Relaxed surfaces of Eu2SeF2 (I4/mmm)

Miller indices refer to the conventional cell with roughly a = 4.0 Å, c = 12.9 Å. A slab's termination, or an adsorbate's site, needn't be the most stable one. Unless it was free, the lattice is the bulk crystal's, which may come from another functional.

A (101) slab (8 Eu, 8 F and 4 Se atoms, net moment 56 μB), relaxed in r2SCAN:
20
Lattice="3.943 0 0 -1.9715 6.7167 0 0 0 29.521" pbc="T T F"
Eu 1.971 0.578 7.904
F 0 1.953 7.982
Se 1.971 5.417 9.238
F 1.971 1.737 9.984
Eu 0 3.17 10.189
Eu 0 6.514 11.574
F 0 1.294 11.886
Se 1.971 4.353 12.891
F 1.971 0.73 13.829
Eu 0 2.176 14.173
Eu 0 5.471 15.348
F 0 0.199 15.692
Se 1.972 3.293 16.63
F 0 6.352 17.635
Eu 0 1.132 17.947
Eu 0 4.477 19.332
F 1.972 5.91 19.537
Se 1.972 2.23 20.283
F 0 5.694 21.539
Eu 0 0.351 21.617

A (103) slab (8 Eu, 8 F and 4 Se atoms, net moment 56 μB), relaxed in r2SCAN:
20
Lattice="3.943 0 0 -1.9715 8.7298 0 0 0 25.6105" pbc="T T F"
F 1.972 2.295 7.66
Eu 0 8.538 8.298
Se 1.972 6.123 8.541
Eu 0 3.441 8.597
F 0 0.985 9.135
F 0 8.434 10.669
Eu 0 5.968 11.08
Se 1.972 3.353 11.3
Eu 0 0.793 11.636
F 1.972 7.103 12.089
F 0 5.73 13.522
Eu 0 3.31 13.974
Se 1.971 0.749 14.31
Eu 1.972 6.864 14.531
F 1.971 4.398 14.941
F 0 3.117 16.475
Eu 0 0.661 17.013
Se 0 6.709 17.07
Eu 1.971 4.294 17.312
F 1.971 1.807 17.95

A (102) slab (14 Eu, 14 F and 7 Se atoms, net moment 98 μB), relaxed in r2SCAN:
35
Lattice="3.943 0 0 0 15.0697 0 0 0 27.0881" pbc="T T F"
Eu 0 6.419 7.716
F 1.972 7.754 8.118
F 1.972 0.463 8.517
Se 1.972 4.251 8.588
Eu 0 1.786 9.207
Eu 1.972 13.284 9.64
F 0 7.152 9.999
F 0 14.598 10.249
Se 0 11.009 10.295
Eu 1.972 8.51 10.528
Eu 0 4.879 11.053
F 1.972 6.229 11.716
Se 1.972 2.31 11.841
F 1.972 13.621 11.996
Eu 0 14.895 12.713
Eu 1.972 11.245 12.916
F 0 5.154 13.453
Se 0 8.88 13.544
F 0 12.605 13.636
Eu 1.972 6.514 14.173
Eu 0 2.864 14.375
F 1.972 4.138 15.092
Se 1.972 0.379 15.247
F 1.972 11.53 15.372
Eu 0 12.88 16.035
Eu 1.972 9.249 16.56
F 0 3.161 16.839
Se 0 6.75 16.793
F 0 10.607 17.089
Eu 1.972 4.476 17.448
Eu 0 0.904 17.881
Se 1.972 13.508 18.5
F 1.972 2.226 18.571
F 1.972 10.005 18.97
Eu 0 11.34 19.372

A (314) slab (18 Eu, 18 F and 9 Se atoms, net moment 126 μB), relaxed in r2SCAN:
45
Lattice="7 0 0 2.221 12.2695 0 0 0 25.9207" pbc="T T F"
F 4.27 12.047 7.495
Eu 2.201 11.172 7.885
Se 5.83 1.6 8.546
F 2.962 8.945 8.64
F 2.455 2.793 8.872
Eu 4.336 4.145 9.126
Eu 8.15 7.445 9.102
Eu 3.019 0.528 9.433
Se 6.887 10.134 9.608
F 2.349 5.375 9.9
F 3.281 11.394 9.996
Eu 7.6 3.594 10.114
Se 5.824 6.394 10.648
Eu 4.14 9.292 10.825
F 1.341 1.571 11.159
F 2.23 7.798 11.202
Eu 6.231 0.177 11.373
Se 4.818 3 11.956
Eu 3.152 5.809 12.331
F 2.38 10.32 12.341
F 1.338 4.166 12.362
Eu 7.36 8.904 12.535
Se 5.89 11.605 12.96
Eu 2.198 2.038 13.386
F 0.178 0.621 13.58
Eu 6.406 5.132 13.589
F 8.22 6.775 13.558
Se 4.74 7.941 13.965
Eu 3.327 10.764 14.548
F 7.328 3.143 14.719
F 8.217 9.37 14.762
Eu 5.418 1.65 15.096
Se 3.734 4.548 15.273
Eu 1.958 7.348 15.807
F 8.498 11.817 15.925
F 7.209 5.566 16.02
Se 2.671 0.807 16.312
Eu 6.539 10.414 16.488
Eu 1.408 3.496 16.819
Eu 5.222 6.797 16.794
F 7.103 8.148 17.049
F 6.596 1.997 17.281
Se 3.728 9.341 17.374
Eu 2.578 12.039 18.036
F 7.509 11.164 18.426

A (215) slab (16 Eu, 16 F and 8 Se atoms, net moment 112 μB), relaxed in r2SCAN:
40
Lattice="8.8169 0 0 -4.4084 7.7885 0 0 0 26.3628" pbc="T T F"
F -2.65 4.75 7.673
Eu -1.051 3.016 8.114
Se 5.419 1.058 8.266
F -0.04 5.107 8.447
Eu -1.554 6.957 8.393
Eu 4.429 3.923 9.173
F 2.747 5.57 9.164
Se 1.595 1.888 9.425
F -3.453 6.173 9.831
Eu 3.468 7.741 9.872
Eu 0.958 4.939 10.633
F -0.831 6.66 10.644
Se 7.069 3.074 11.076
Eu 4.444 1.107 11.282
F 1.758 7.119 11.442
F 4.393 7.612 12.122
Eu -2.637 5.917 12.154
Se 3.513 3.973 12.358
Eu 0.877 2.084 12.638
F 2.633 0.346 12.786
F 5.302 0.848 13.577
Eu 2.65 6.899 13.725
Se 0.014 5.009 14.005
F 7.951 1.371 14.241
Eu 6.164 3.066 14.209
F 1.768 1.864 14.921
Eu 3.491 0.088 15.081
Se 5.275 5.909 15.287
F 4.358 2.323 15.719
Eu 2.569 4.043 15.729
Eu 0.058 1.242 16.491
F 6.98 2.81 16.532
Se 1.931 7.095 16.937
F 0.78 3.413 17.199
Eu -0.903 5.06 17.19
F 3.567 3.876 17.916
Eu 5.081 2.026 17.97
Se 2.516 0.137 18.096
Eu 4.578 5.966 18.249
F 6.177 4.233 18.69

A (112) slab (8 Eu, 8 F and 4 Se atoms, net moment 56 μB), relaxed in r2SCAN:
20
Lattice="5.5763 0 0 0 7 0 0 0 24.5114" pbc="T T F"
Eu 0 4.37 8.041
F 1.328 2.483 8.408
F 4.248 2.483 8.408
Se 2.788 5.879 8.442
Eu 0 0.624 9.122
Eu 2.788 3.149 10.196
F 1.385 1.291 10.991
F 4.191 1.291 10.991
Se 0 4.79 11.018
Eu 2.788 6.352 11.621
Eu 0 2.096 12.891
F 1.403 0.157 13.521
F 4.173 0.157 13.521
Se 2.788 3.658 13.494
Eu 0 5.298 14.315
Eu 2.788 0.823 15.39
Se 0 2.568 16.07
F 1.46 5.964 16.103
F 4.116 5.964 16.103
Eu 2.788 4.077 16.47
